Relaxed structures: Zr4GaSi

In Zr4GaSi, one Ga atom in 4 was replaced by Li, Al or In. All runs used one cell of 24 atoms, in which the atoms and the lattice relaxed.

Li substituting for Ga in Zr4GaSi (I422), 1 in 4, relaxed in r2SCAN:
{"group": "I422", "cell": {"a": 9.4, "c": 10.81}, "sites": [["Ga", "2b", 0, 0, 0.5], ["Ga", "4d", 0, 0.5, 0.25], ["Li", "2a", 0, 0, 0], ["Si", "4c", 0, 0.5, 0], ["Si", "4e", 0, 0, 0.2484], ["Zr", "16k", 0.0936, 0.2516, 0.1287], ["Zr", "16k", 0.0957, 0.2501, 0.6254]]}

Li substituting for Ga in Zr4GaSi (I422), 1 in 4, relaxed in PBEsol:
{"group": "I422", "cell": {"a": 9.29, "c": 10.715}, "sites": [["Ga", "2b", 0, 0, 0.5], ["Ga", "4d", 0, 0.5, 0.25], ["Li", "2a", 0, 0, 0], ["Si", "4c", 0, 0.5, 0], ["Si", "4e", 0, 0, 0.2478], ["Zr", "16k", 0.094, 0.2514, 0.1276], ["Zr", "16k", 0.0959, 0.2499, 0.625]]}

Li substituting for Ga in Zr4GaSi (I422), 1 in 4, relaxed in HSE06:
{"group": "I422", "cell": {"a": 9.401, "c": 10.77}, "sites": [["Ga", "2b", 0, 0, 0.5], ["Ga", "4d", 0, 0.5, 0.25], ["Li", "2a", 0, 0, 0], ["Si", "4c", 0, 0.5, 0], ["Si", "4e", 0, 0, 0.2489], ["Zr", "16k", 0.0935, 0.2515, 0.13], ["Zr", "16k", 0.0964, 0.2502, 0.6264]]}

Al substituting for Ga in Zr4GaSi (I422), 1 in 4, relaxed in r2SCAN:
{"group": "I422", "cell": {"a": 9.427, "c": 10.772}, "sites": [["Al", "2a", 0, 0, 0], ["Ga", "2b", 0, 0, 0.5], ["Ga", "4d", 0, 0.5, 0.25], ["Si", "4c", 0, 0.5, 0], ["Si", "4e", 0, 0, 0.2474], ["Zr", "16k", 0.0939, 0.2497, 0.6249], ["Zr", "16k", 0.0952, 0.2513, 0.1255]]}

Al substituting for Ga in Zr4GaSi (I422), 1 in 4, relaxed in PBEsol:
{"group": "I422", "cell": {"a": 9.311, "c": 10.707}, "sites": [["Al", "2a", 0, 0, 0], ["Ga", "2b", 0, 0, 0.5], ["Ga", "4d", 0, 0.5, 0.25], ["Si", "4c", 0, 0.5, 0], ["Si", "4e", 0, 0, 0.2478], ["Zr", "16k", 0.0941, 0.2498, 0.6248], ["Zr", "16k", 0.0954, 0.2514, 0.1255]]}

Al substituting for Ga in Zr4GaSi (I422), 1 in 4, relaxed in HSE06:
{"group": "I422", "cell": {"a": 9.451, "c": 10.687}, "sites": [["Al", "2a", 0, 0, 0], ["Ga", "2b", 0, 0, 0.5], ["Ga", "4d", 0, 0.5, 0.25], ["Si", "4c", 0, 0.5, 0], ["Si", "4e", 0, 0, 0.248], ["Zr", "16k", 0.0945, 0.2498, 0.6252], ["Zr", "16k", 0.0957, 0.2511, 0.1258]]}

In substituting for Ga in Zr4GaSi (I422), 1 in 4, relaxed in r2SCAN:
{"group": "I422", "cell": {"a": 9.464, "c": 10.834}, "sites": [["Ga", "2b", 0, 0, 0.5], ["Ga", "4d", 0, 0.5, 0.25], ["In", "2a", 0, 0, 0], ["Si", "4c", 0, 0.5, 0], ["Si", "4e", 0, 0, 0.2541], ["Zr", "16k", 0.0939, 0.2503, 0.6255], ["Zr", "16k", 0.0963, 0.2542, 0.1293]]}

In substituting for Ga in Zr4GaSi (I422), 1 in 4, relaxed in PBEsol:
{"group": "I422", "cell": {"a": 9.343, "c": 10.772}, "sites": [["Ga", "2b", 0, 0, 0.5], ["Ga", "4d", 0, 0.5, 0.25], ["In", "2a", 0, 0, 0], ["Si", "4c", 0, 0.5, 0], ["Si", "4e", 0, 0, 0.2539], ["Zr", "16k", 0.094, 0.2503, 0.6251], ["Zr", "16k", 0.0965, 0.2541, 0.1291]]}

In substituting for Ga in Zr4GaSi (I422), 1 in 4, relaxed in HSE06:
{"group": "I422", "cell": {"a": 9.48, "c": 10.764}, "sites": [["Ga", "2b", 0, 0, 0.5], ["Ga", "4d", 0, 0.5, 0.25], ["In", "2a", 0, 0, 0], ["Si", "4c", 0, 0.5, 0], ["Si", "4e", 0, 0, 0.2541], ["Zr", "16k", 0.0943, 0.2503, 0.6262], ["Zr", "16k", 0.0967, 0.254, 0.1298]]}
